Relaxed surfaces of CsSc4Se6 (P2/m)

Miller indices refer to the conventional cell with roughly a = 6.6 Å, b = 3.9 Å, c = 11.7 Å, beta = 89.4°. A slab's termination, or an adsorbate's site, needn't be the most stable one. Unless it was free, the lattice is the bulk crystal's, which may come from another functional.

A (001) slab (2 Cs, 8 Sc and 12 Se atoms), relaxed in PBEsol:
22
Lattice="7.6233 0 0 3.7354 6.6454 0 0 0 28.0677" pbc="T T F"
Cs 11.345 6.637 8.516
Se 1.907 1.116 10.947
Se 5.667 1.117 10.939
Se 3.751 4.393 10.939
Se 7.561 4.423 10.905
Sc 3.786 2.215 12.402
Sc 7.591 2.233 12.352
Sc 5.666 5.523 12.352
Sc 9.446 5.527 12.353
Se 5.684 3.326 14.048
Se 9.486 3.331 14.034
Se 7.552 6.637 14.034
Se 11.354 6.643 14.02
Sc 1.894 1.108 15.666
Sc 5.712 1.09 15.715
Sc 3.749 4.445 15.715
Sc 7.592 4.441 15.715
Se 3.772 2.207 17.121
Se 7.635 2.206 17.128
Se 5.664 5.575 17.128
Se 9.477 5.545 17.163
Cs 5.693 3.331 19.552

A (001) slab with Cs beyond the crystal's formula (2 Cs, 4 Sc and 6 Se atoms), relaxed in PBEsol:
12
Lattice="3.8496 0 0 0 6.5799 0 0 0 28.0677" pbc="T T F"
Cs 0 6.514 8.538
Se 0 2.212 10.918
Se 1.925 5.44 10.959
Sc 1.925 1.112 12.389
Sc 0 4.363 12.445
Se 0 0 14.034
Se 1.925 3.29 14.034
Sc 0 2.217 15.623
Sc 1.925 5.468 15.679
Se 1.925 1.14 17.109
Se 0 4.368 17.15
Cs 0 0.066 19.53
